Relaxed surfaces of MoWSe2S2 (Pm)

Miller indices refer to the conventional cell with roughly a = 5.6 Å, b = 3.2 Å, c = 6.6 Å, beta = 106.4°. A slab's termination, or an adsorbate's site, needn't be the most stable one. Unless it was free, the lattice is the bulk crystal's, which may come from another functional.

A (001) slab (2 Mo, 4 S, 4 Se and 2 W atoms), relaxed in r2SCAN+rVV10 with the first 4 atoms held:
12
Lattice="3.239 0 0 0 5.6111 0 0 0 24.3401" pbc="T T F"
S 0 1.874 10.589
S 1.619 4.672 10.591
Se 1.619 2.806 13.749
Se 0 0.001 13.754
Se 0 1.871 7.375
Se 1.619 4.675 7.37
W 1.619 2.813 9.069
Mo 0 5.604 9.061
W 1.619 0.943 15.448
Mo 0 3.735 15.441
S 0 0.005 16.969
S 1.619 2.802 16.97

A (010) slab (10 Mo, 20 S, 20 Se and 10 W atoms), relaxed in r2SCAN+rVV10:
60
Lattice="7.3955 0 0 1.7182 9.6801 0 0 0 30.9348" pbc="T T F"
S 3.248 7.77 6.743
Se 5.767 3.353 7.028
Mo 2.124 9.357 7.823
Se 2.628 4.984 8.841
Se 7.27 9.571 8.763
W 6.159 2.382 9.013
S 1.012 1.554 9.053
S 5.371 6.619 9.105
W 3.111 7.488 9.143
Se 4.068 2.414 10.365
Mo 4.503 4.951 10.519
S 6.802 4.009 10.561
Se 8.518 7.205 10.587
Mo 9.079 9.677 10.687
S 3.974 8.914 10.795
Se 2.559 4.77 12.139
W 5.905 2.387 12.179
Se 7.075 9.612 12.195
S 0.752 1.574 12.307
S 5.294 6.404 12.274
W 3.043 7.24 12.278
Se 3.931 2.328 13.769
S 6.695 3.953 13.827
Mo 4.431 4.801 13.829
Se 8.471 7.165 13.862
S 3.852 8.803 13.918
Mo 8.976 9.647 13.87
W 5.84 2.372 15.437
Se 2.487 4.741 15.448
S 0.697 1.54 15.48
S 5.254 6.38 15.455
W 3.002 7.213 15.497
Se 7.043 9.581 15.487
S 6.69 3.963 17.017
Se 3.914 2.325 17.073
Mo 4.419 4.807 17.065
S 3.857 8.793 17.107
Mo 8.988 9.641 17.105
Se 8.488 7.168 17.166
S 5.309 6.414 18.628
S 0.737 1.564 18.661
W 5.882 2.4 18.657
Se 2.518 4.772 18.74
W 3.067 7.227 18.755
Se 7.115 9.61 18.796
S 6.812 4.073 20.14
Mo 4.522 4.837 20.248
Se 3.961 2.365 20.348
Mo 7.341 0.111 20.415
S 3.964 8.849 20.374
Se 8.625 7.254 20.569
S 0.814 1.779 21.83
W 5.95 2.648 21.792
S 5.569 6.394 21.882
W 3.32 7.222 21.922
Se 5.466 0.143 22.094
Se 2.713 4.731 22.171
Mo 4.963 4.517 23.112
Se 2.928 8.193 23.907
S 6.087 2.93 24.192

A (102) slab (5 Mo, 10 S, 10 Se and 5 W atoms), relaxed in r2SCAN+rVV10 with the first 12 atoms held:
30
Lattice="3.239 0 0 0 14.5633 0 0 0 28.6894" pbc="T T F"
Se 0 7.467 12.286
S 0 1.018 12.719
Mo 0 5.04 12.982
Se 1.619 9.99 13.51
S 1.619 3.532 13.946
W 1.619 7.571 14.222
Se 0 12.511 14.744
S 0 6.062 15.177
Mo 0 10.084 15.439
Se 1.619 0.471 15.968
S 1.619 8.576 16.404
W 1.619 12.615 16.68
Se 0 11.592 7.585
Se 1.619 14.311 8.618
W 1.619 11.948 9.486
Se 0 2.37 9.818
S 0 10.482 10.438
Mo 0 14.519 10.555
Se 1.619 4.935 11.049
S 1.619 13.067 11.593
W 1.619 2.516 11.759
Se 0 3.012 17.257
S 0 11.105 17.636
Mo 0 0.559 17.897
Se 1.619 5.579 18.597
S 1.619 13.612 18.858
W 1.619 3.075 19.204
S 0 1.534 20.095
Mo 0 5.382 20.479
S 1.619 3.943 21.443

A (10-2) slab (5 Mo, 10 S, 10 Se and 5 W atoms), relaxed in r2SCAN+rVV10 with the first 12 atoms held:
30
Lattice="3.239 0 0 0 11.3209 0 0 0 30.0404" pbc="T T F"
S 1.619 8.653 12.107
W 1.619 11.046 12.316
Se 0 1.458 13.185
S 0 6.329 13.694
Mo 0 8.743 13.894
Se 1.619 10.465 14.77
S 1.619 4.017 15.269
W 1.619 6.41 15.478
Se 0 8.143 16.347
S 0 1.694 16.855
Mo 0 4.107 17.056
Se 1.619 5.829 17.931
Se 1.619 8.198 7.113
S 0 4.157 7.315
Mo 0 6.455 7.623
S 1.619 1.932 8.949
W 1.619 4.324 9.124
Se 0 6.165 9.979
S 0 10.956 10.532
Mo 0 2.05 10.733
Se 1.619 3.785 11.592
S 1.619 10.725 18.382
W 1.619 1.777 18.645
Se 0 3.51 19.52
S 0 8.321 19.764
Mo 0 10.763 20.165
Se 1.619 1.131 21.098
W 1.619 8.37 21.515
S 1.619 6.473 22.451
Se 0 9.921 22.645
